Relaxed structures: Cmcm NiB(010) on P42/mnm GeO2(100)

3 cells of NiB(010) on 2 of GeO2(100), with [100] along [001]; the film is strained by −0.9% and −1.1% in the plane and +1.0% along its normal. The learned potential PET-MAD placed the film on the substrate, for up to three pairs of terminations. DFT then relaxed up to 6 Å on each side of the interface, with the rest of the substrate held and the rest of the film rigid, and the same atoms of each slab alone.

The strained slab of Cmcm NiB(010) alone (18 B and 18 Ni atoms), relaxed in r2SCAN+rVV10:
36
Lattice="2.8753 0 0 0 8.7991 0 0 0 22.4" pbc="T T F"
Ni 0.887 2.455 6.548
Ni 0.886 5.388 6.548
Ni 0.886 8.322 6.548
B 2.325 0.989 6.959
B 2.325 3.922 6.959
B 2.325 6.855 6.959
B 2.325 2.455 7.997
B 2.324 5.388 7.997
B 2.324 8.321 7.997
Ni 0.887 0.988 8.628
Ni 0.887 3.921 8.628
Ni 0.887 6.854 8.628
Ni 2.325 2.455 10.114
Ni 2.325 5.388 10.114
Ni 2.325 8.321 10.114
B 0.887 0.988 10.689
B 0.887 3.921 10.689
B 0.887 6.854 10.689
B 0.888 2.455 11.705
B 0.888 5.388 11.705
B 0.888 8.321 11.705
Ni 2.324 0.989 12.271
Ni 2.324 3.922 12.271
Ni 2.324 6.855 12.271
Ni 0.887 2.455 13.769
Ni 0.887 5.388 13.769
Ni 0.887 8.321 13.769
B 2.326 0.989 14.38
B 2.326 3.922 14.38
B 2.326 6.855 14.38
B 2.326 2.456 15.421
B 2.326 5.389 15.421
B 2.326 8.322 15.421
Ni 0.89 0.99 15.842
Ni 0.89 3.923 15.842
Ni 0.89 6.856 15.842
